Relaxed surfaces of Ti3Hf (P63/mmc)

Miller indices refer to the conventional cell with roughly a = 6.0 Å, c = 4.8 Å. A slab's termination, or an adsorbate's site, needn't be the most stable one. Unless it was free, the lattice is the bulk crystal's, which may come from another functional.

A (20-21) slab (10 Hf and 30 Ti atoms), relaxed in r2SCAN:
40
Lattice="6.027 0 0 3.0135 10.7982 0 0 0 24.6161" pbc="T T F"
Hf 3.013 0.124 7.483
Ti 4.503 5.567 7.663
Ti 7.551 5.567 7.663
Ti 6.027 0.235 7.752
Hf 3.013 8.041 7.965
Ti 1.581 2.582 8.055
Ti 4.446 2.582 8.055
Ti 6.027 7.934 8.097
Ti 6.027 4.45 9.68
Ti 4.536 9.77 9.798
Ti 7.518 9.77 9.798
Hf 3.013 4.345 9.882
Ti 3.013 1.363 10.158
Ti 4.544 6.861 10.177
Ti 7.51 6.861 10.177
Hf 6.027 1.5 10.337
Ti 6.027 8.482 12.033
Hf 3.013 8.5 12.149
Ti 1.61 3.051 12.176
Ti 4.417 3.051 12.176
Ti 1.61 0.179 12.44
Ti 4.417 0.179 12.44
Hf 6.027 5.528 12.467
Ti 3.013 5.546 12.584
Hf 6.027 1.729 14.279
Ti 4.496 7.167 14.439
Ti 7.557 7.167 14.439
Ti 3.013 1.866 14.458
Hf 6.027 9.682 14.734
Ti 1.522 4.258 14.818
Ti 4.505 4.258 14.818
Ti 3.013 9.578 14.936
Ti 3.013 6.094 16.519
Ti 1.581 0.647 16.561
Ti 4.446 0.647 16.561
Hf 6.027 5.986 16.651
Ti 6.027 2.994 16.864
Ti 4.538 8.461 16.953
Ti 7.516 8.461 16.953
Hf 3.013 3.105 17.133

A (0001) slab (6 Hf and 18 Ti atoms), relaxed in r2SCAN:
24
Lattice="6.027 0 0 -3.0135 5.2195 0 0 0 26.8162" pbc="T T F"
Ti 0 1.636 7.602
Hf 3.013 1.74 7.59
Ti -1.596 4.401 7.602
Ti 1.596 4.401 7.602
Ti 1.465 0.846 9.817
Ti 4.562 0.846 9.817
Hf 0 3.48 9.797
Ti 3.013 3.528 9.817
Ti 0 1.691 12.249
Hf 3.013 1.74 12.245
Ti -1.549 4.374 12.249
Ti 1.549 4.374 12.249
Ti 1.465 0.846 14.568
Ti 4.562 0.846 14.568
Hf 0 3.48 14.572
Ti 3.013 3.528 14.568
Ti 0 1.692 17
Hf 3.013 1.74 17.019
Ti -1.548 4.374 17
Ti 1.548 4.374 17
Ti 1.417 0.818 19.214
Ti 4.61 0.818 19.214
Hf 0 3.48 19.226
Ti 3.013 3.583 19.214

A (10-10) slab (6 Hf and 18 Ti atoms), relaxed in r2SCAN:
24
Lattice="4.7265 0 0 0 6.027 0 0 0 28.9187" pbc="T T F"
Hf 3.545 0 7.521
Ti 3.545 3.013 7.684
Ti 1.182 1.507 8.451
Ti 1.182 4.52 8.451
Ti 3.545 1.535 10.043
Ti 3.545 4.492 10.043
Ti 1.182 3.013 10.885
Hf 1.182 0 11.016
Hf 3.545 3.013 12.684
Ti 3.545 0 12.792
Ti 1.182 1.471 13.617
Ti 1.182 4.556 13.617
Ti 3.545 1.471 15.302
Ti 3.545 4.556 15.302
Ti 1.182 0 16.127
Hf 1.182 3.013 16.234
Hf 3.545 0 17.903
Ti 3.545 3.013 18.034
Ti 1.182 1.535 18.875
Ti 1.182 4.492 18.875
Ti 3.545 1.507 20.468
Ti 3.545 4.52 20.468
Ti 1.182 3.013 21.235
Hf 1.182 0 21.398

A (30-31) slab (14 Hf and 42 Ti atoms), relaxed in r2SCAN:
56
Lattice="6.027 0 0 3.0135 15.1096 0 0 0 25.6128" pbc="T T F"
Hf 6.027 2.103 7.607
Ti 4.484 14.733 7.625
Ti 7.57 14.733 7.625
Ti 3.013 1.851 7.74
Hf 3.013 9.339 8.206
Ti 6.027 9.475 8.499
Ti 4.428 11.84 8.465
Ti 7.626 11.84 8.465
Hf 6.027 6.519 9.06
Ti 3.013 6.508 9.218
Ti 1.528 3.953 9.276
Ti 4.499 3.953 9.276
Ti 6.027 13.941 9.77
Ti 1.536 1.233 9.968
Ti 4.491 1.233 9.968
Hf 3.013 13.838 10.025
Ti 4.525 8.508 10.658
Ti 7.529 8.508 10.658
Ti 3.013 10.924 10.719
Hf 6.027 11.104 10.879
Ti 1.527 5.697 11.454
Ti 4.5 5.697 11.454
Ti 3.013 3.142 11.586
Hf 6.027 3.107 11.665
Hf 3.013 0.279 12.412
Ti 4.416 12.902 12.472
Ti 7.638 12.902 12.472
Ti 6.027 0.305 12.578
Ti 3.013 7.593 13.035
Ti 4.416 10.106 13.141
Ti 7.638 10.106 13.141
Hf 6.027 7.618 13.201
Hf 3.013 4.79 13.947
Ti 6.027 4.755 14.027
Ti 1.487 2.2 14.159
Ti 4.54 2.2 14.159
Hf 6.027 11.903 14.733
Ti 3.013 12.083 14.893
Ti 4.525 14.499 14.955
Ti 7.529 14.499 14.955
Ti 1.477 6.664 15.645
Ti 4.55 6.664 15.645
Hf 3.013 9.169 15.588
Ti 6.027 9.066 15.842
Ti 1.486 3.945 16.336
Ti 4.541 3.945 16.336
Ti 6.027 1.389 16.395
Hf 3.013 1.378 16.553
Ti 4.428 11.167 17.148
Ti 7.626 11.167 17.148
Ti 6.027 13.532 17.114
Hf 3.013 13.668 17.407
Ti 6.027 6.046 17.873
Hf 3.013 5.794 18.006
Ti 4.484 8.274 17.987
Ti 7.57 8.274 17.987

A (10-11) slab (6 Hf and 18 Ti atoms), relaxed in r2SCAN with the first 8 atoms held:
24
Lattice="6.027 0 0 3.0135 7.0415 0 0 0 24.3612" pbc="T T F"
Ti 3.013 2.932 11.041
Hf 6.027 2.973 11.003
Hf 3.013 5.849 11.587
Ti 6.027 5.89 11.55
Ti 1.555 1.059 12.737
Ti 4.472 1.059 12.737
Ti 4.472 3.894 13.358
Ti 7.582 3.894 13.358
Hf 3.013 6.563 7.627
Ti 6.027 6.56 7.718
Hf 3.013 2.665 8.071
Ti 6.027 2.655 8.113
Ti 4.556 4.876 9.3
Ti 7.498 4.876 9.3
Ti 1.541 0.758 9.748
Ti 4.486 0.758 9.748
Hf 6.027 6.11 14.541
Ti 3.013 6.07 14.648
Hf 6.027 2.014 15.009
Ti 3.013 2.035 15.05
Ti 4.478 4.254 16.208
Ti 7.576 4.254 16.208
Ti 1.517 0.254 16.669
Ti 4.51 0.254 16.669
